Relaxed structures from a DFT study of I2 adsorbed on Al-terminated γ-TiAl(110)

They can include metastable forms and reference structures, such as a clean host or a free molecule. Learned potentials proposed many of the starting structures, and made any amorphous part.

A slab (Al48I2Ti36), relaxed in rev-vdW-DF2 with the first 48 atoms held:
86
Lattice="12.1905 0 0 -4.0635 11.2331 0 0 0 27.5" pbc="T T F"
Al 0 1.404 6
Al 4.064 1.404 6
Al 8.127 1.404 6
Al 0 4.212 6
Al 4.064 4.212 6
Al 8.127 4.212 6
Al 0 7.021 6
Al 4.064 7.021 6
Al 8.127 7.021 6
Al 0 9.829 6
Al 4.064 9.829 6
Al 8.127 9.829 6
Ti 2.032 0 7.404
Ti 6.095 0 7.404
Ti 10.159 0 7.404
Ti 2.032 2.808 7.404
Ti 6.095 2.808 7.404
Ti 10.159 2.808 7.404
Ti -2.032 5.617 7.404
Ti 2.032 5.617 7.404
Ti 6.095 5.617 7.404
Ti -2.032 8.425 7.404
Ti 2.032 8.425 7.404
Ti 6.095 8.425 7.404
Al 0 1.404 8.808
Al 4.064 1.404 8.808
Al 8.127 1.404 8.808
Al 0 4.212 8.808
Al 4.064 4.212 8.808
Al 8.127 4.212 8.808
Al 0 7.021 8.808
Al 4.064 7.021 8.808
Al 8.127 7.021 8.808
Al 0 9.829 8.808
Al 4.064 9.829 8.808
Al 8.127 9.829 8.808
Ti 2.032 0 10.212
Ti 6.095 0 10.212
Ti 10.159 0 10.212
Ti 2.032 2.808 10.212
Ti 6.095 2.808 10.212
Ti 10.159 2.808 10.212
Ti -2.032 5.617 10.212
Ti 2.032 5.617 10.212
Ti 6.095 5.617 10.212
Ti -2.032 8.425 10.212
Ti 2.032 8.425 10.212
Ti 6.095 8.425 10.212
Al -0.003 1.408 11.633
Al 4.065 1.402 11.637
Al 8.128 1.401 11.633
Al -0.001 4.214 11.639
Al 4.068 4.215 11.633
Al 8.124 4.21 11.631
Al 0.006 7.024 11.635
Al 4.063 7.03 11.643
Al 8.125 7.017 11.627
Al 0.005 9.825 11.635
Al 4.063 9.82 11.643
Al 8.126 9.833 11.627
Ti 2.018 0.013 13.043
Ti 6.106 0.004 13.039
Ti 2.037 2.812 13.041
Ti 6.1 2.808 13.042
Ti 10.147 2.804 13.044
Ti 2.045 5.611 13.038
Ti 6.099 5.621 13.044
Ti 10.143 5.605 13.043
Ti -2.063 8.425 13.006
Ti 6.1 11.23 13.045
Ti 2.014 8.425 13.099
Ti 6.124 8.425 13.052
Al 0.001 1.409 14.367
Al 4.066 1.419 14.364
Al 8.125 1.398 14.371
Al -0.002 4.196 14.362
Al 4.068 4.218 14.37
Al 8.127 4.209 14.37
Al -0.045 6.949 14.404
Al 4.072 7.022 14.37
Al 8.143 7.019 14.377
Al 4.071 9.827 14.368
Al 8.143 9.833 14.379
Al -0.047 9.9 14.405
I 0.476 8.427 16.698
I 0.042 8.453 19.726

A slab (Al48I2Ti36), relaxed in rev-vdW-DF2 with the first 48 atoms held:
86
Lattice="12.1905 0 0 -4.0635 11.2331 0 0 0 27.5" pbc="T T F"
Al 0 1.404 6
Al 4.064 1.404 6
Al 8.127 1.404 6
Al 0 4.212 6
Al 4.064 4.212 6
Al 8.127 4.212 6
Al 0 7.021 6
Al 4.064 7.021 6
Al 8.127 7.021 6
Al 0 9.829 6
Al 4.064 9.829 6
Al 8.127 9.829 6
Ti 2.032 0 7.404
Ti 6.095 0 7.404
Ti 10.159 0 7.404
Ti 2.032 2.808 7.404
Ti 6.095 2.808 7.404
Ti 10.159 2.808 7.404
Ti -2.032 5.617 7.404
Ti 2.032 5.617 7.404
Ti 6.095 5.617 7.404
Ti -2.032 8.425 7.404
Ti 2.032 8.425 7.404
Ti 6.095 8.425 7.404
Al 0 1.404 8.808
Al 4.064 1.404 8.808
Al 8.127 1.404 8.808
Al 0 4.212 8.808
Al 4.064 4.212 8.808
Al 8.127 4.212 8.808
Al 0 7.021 8.808
Al 4.064 7.021 8.808
Al 8.127 7.021 8.808
Al 0 9.829 8.808
Al 4.064 9.829 8.808
Al 8.127 9.829 8.808
Ti 2.032 0 10.212
Ti 6.095 0 10.212
Ti 10.159 0 10.212
Ti 2.032 2.808 10.212
Ti 6.095 2.808 10.212
Ti 10.159 2.808 10.212
Ti -2.032 5.617 10.212
Ti 2.032 5.617 10.212
Ti 6.095 5.617 10.212
Ti -2.032 8.425 10.212
Ti 2.032 8.425 10.212
Ti 6.095 8.425 10.212
Al 0.002 1.408 11.627
Al 4.064 1.395 11.643
Al 8.121 1.4 11.635
Al 0.003 4.215 11.631
Al 4.059 4.21 11.633
Al 8.128 4.211 11.639
Al -0.001 7.024 11.633
Al 4.062 7.023 11.637
Al 8.13 7.016 11.633
Al 0.001 9.838 11.643
Al 4.059 9.833 11.635
Al 8.129 9.825 11.627
Ti 10.19 0 13.007
Ti 2.029 2.804 13.045
Ti 6.082 2.814 13.038
Ti 10.174 2.819 13.044
Ti -2.02 5.62 13.044
Ti 2.027 5.616 13.043
Ti 6.09 5.613 13.041
Ti -2.037 8.428 13.045
Ti 2.021 8.42 13.04
Ti 6.109 8.412 13.043
Ti 2.003 0 13.052
Ti 6.112 0 13.1
Al -0.016 1.406 14.378
Al 4.056 1.403 14.37
Al 8.172 1.476 14.404
Al 0 4.215 14.37
Al 4.059 4.207 14.37
Al 8.129 4.229 14.362
Al 0.002 7.026 14.371
Al 4.062 7.005 14.364
Al 8.126 7.016 14.367
Al -0.008 9.831 14.368
Al 4.11 9.758 14.405
Al 8.111 9.825 14.379
I 7.655 0.008 16.699
I 8.103 0.063 19.725

A slab (Al48I2Ti36), relaxed in rev-vdW-DF2 with the first 48 atoms held:
86
Lattice="12.1905 0 0 -4.0635 11.2331 0 0 0 27.5" pbc="T T F"
Al 0 1.404 6
Al 4.064 1.404 6
Al 8.127 1.404 6
Al 0 4.212 6
Al 4.064 4.212 6
Al 8.127 4.212 6
Al 0 7.021 6
Al 4.064 7.021 6
Al 8.127 7.021 6
Al 0 9.829 6
Al 4.064 9.829 6
Al 8.127 9.829 6
Ti 2.032 0 7.404
Ti 6.095 0 7.404
Ti 10.159 0 7.404
Ti 2.032 2.808 7.404
Ti 6.095 2.808 7.404
Ti 10.159 2.808 7.404
Ti -2.032 5.617 7.404
Ti 2.032 5.617 7.404
Ti 6.095 5.617 7.404
Ti -2.032 8.425 7.404
Ti 2.032 8.425 7.404
Ti 6.095 8.425 7.404
Al 0 1.404 8.808
Al 4.064 1.404 8.808
Al 8.127 1.404 8.808
Al 0 4.212 8.808
Al 4.064 4.212 8.808
Al 8.127 4.212 8.808
Al 0 7.021 8.808
Al 4.064 7.021 8.808
Al 8.127 7.021 8.808
Al 0 9.829 8.808
Al 4.064 9.829 8.808
Al 8.127 9.829 8.808
Ti 2.032 0 10.212
Ti 6.095 0 10.212
Ti 10.159 0 10.212
Ti 2.032 2.808 10.212
Ti 6.095 2.808 10.212
Ti 10.159 2.808 10.212
Ti -2.032 5.617 10.212
Ti 2.032 5.617 10.212
Ti 6.095 5.617 10.212
Ti -2.032 8.425 10.212
Ti 2.032 8.425 10.212
Ti 6.095 8.425 10.212
Al 0.004 1.406 11.633
Al 4.061 1.402 11.631
Al 8.126 1.406 11.639
Al -0.001 4.221 11.643
Al 4.061 4.209 11.627
Al 8.133 4.216 11.635
Al -0.001 7.012 11.643
Al 4.062 7.025 11.627
Al 8.132 7.017 11.635
Al 0.002 9.826 11.633
Al 4.061 9.833 11.633
Al 8.128 9.827 11.637
Ti 2.036 0 13.042
Ti 10.164 0.004 13.041
Ti 2.035 2.812 13.044
Ti 6.08 2.797 13.044
Ti 10.172 2.802 13.038
Ti 6.064 5.617 13.007
Ti -2.021 8.429 13.039
Ti 2.036 8.422 13.045
Ti 6.081 8.438 13.044
Ti 2.02 11.23 13.044
Ti 2.06 5.617 13.052
Ti 10.142 5.617 13.099
Al 0.004 1.41 14.37
Al 4.063 1.401 14.37
Al 8.125 1.388 14.362
Al 8.082 4.141 14.404
Al 0.008 4.213 14.37
Al 4.079 4.211 14.377
Al 0.008 7.019 14.368
Al 4.079 7.025 14.379
Al 8.081 7.092 14.405
Al -0.002 9.824 14.371
Al 4.065 9.834 14.367
Al 8.129 9.844 14.364
I 8.613 5.618 16.696
I 8.211 5.638 19.728

A slab (Al48I2Ti36), relaxed in rev-vdW-DF2 with the first 48 atoms held:
86
Lattice="12.1905 0 0 -4.0635 11.2331 0 0 0 27.5" pbc="T T F"
Al 0 1.404 6
Al 4.064 1.404 6
Al 8.127 1.404 6
Al 0 4.212 6
Al 4.064 4.212 6
Al 8.127 4.212 6
Al 0 7.021 6
Al 4.064 7.021 6
Al 8.127 7.021 6
Al 0 9.829 6
Al 4.064 9.829 6
Al 8.127 9.829 6
Ti 2.032 0 7.404
Ti 6.095 0 7.404
Ti 10.159 0 7.404
Ti 2.032 2.808 7.404
Ti 6.095 2.808 7.404
Ti 10.159 2.808 7.404
Ti -2.032 5.617 7.404
Ti 2.032 5.617 7.404
Ti 6.095 5.617 7.404
Ti -2.032 8.425 7.404
Ti 2.032 8.425 7.404
Ti 6.095 8.425 7.404
Al 0 1.404 8.808
Al 4.064 1.404 8.808
Al 8.127 1.404 8.808
Al 0 4.212 8.808
Al 4.064 4.212 8.808
Al 8.127 4.212 8.808
Al 0 7.021 8.808
Al 4.064 7.021 8.808
Al 8.127 7.021 8.808
Al 0 9.829 8.808
Al 4.064 9.829 8.808
Al 8.127 9.829 8.808
Ti 2.032 0 10.212
Ti 6.095 0 10.212
Ti 10.159 0 10.212
Ti 2.032 2.808 10.212
Ti 6.095 2.808 10.212
Ti 10.159 2.808 10.212
Ti -2.032 5.617 10.212
Ti 2.032 5.617 10.212
Ti 6.095 5.617 10.212
Ti -2.032 8.425 10.212
Ti 2.032 8.425 10.212
Ti 6.095 8.425 10.212
Al -0.003 1.401 11.631
Al 4.063 1.406 11.639
Al 8.131 1.406 11.633
Al -0.002 4.208 11.627
Al 4.069 4.216 11.634
Al 8.127 4.221 11.643
Al -0.002 7.025 11.627
Al 4.068 7.017 11.636
Al 8.126 7.012 11.643
Al -0.003 9.833 11.633
Al 4.065 9.827 11.637
Al 8.129 9.825 11.633
Ti 6.1 0.003 13.04
Ti 10.163 0 13.043
Ti 2.017 2.797 13.044
Ti 6.109 2.802 13.037
Ti 10.161 2.812 13.045
Ti 2.001 5.616 13.007
Ti -2.027 8.421 13.044
Ti 2.018 8.437 13.043
Ti 6.106 8.429 13.04
Ti -2.043 11.229 13.044
Ti -2.003 5.616 13.052
Ti 6.079 5.617 13.098
Al 0 1.401 14.37
Al 4.063 1.387 14.362
Al 8.13 1.409 14.37
Al 4.018 4.138 14.405
Al 0.016 4.21 14.378
Al 8.134 4.213 14.37
Al 0.016 7.024 14.378
Al 8.135 7.019 14.367
Al 4.018 7.09 14.404
Al 0.001 9.833 14.367
Al 4.064 9.844 14.363
Al 8.126 9.823 14.371
I 4.538 5.582 16.698
I 4.14 5.3 19.719
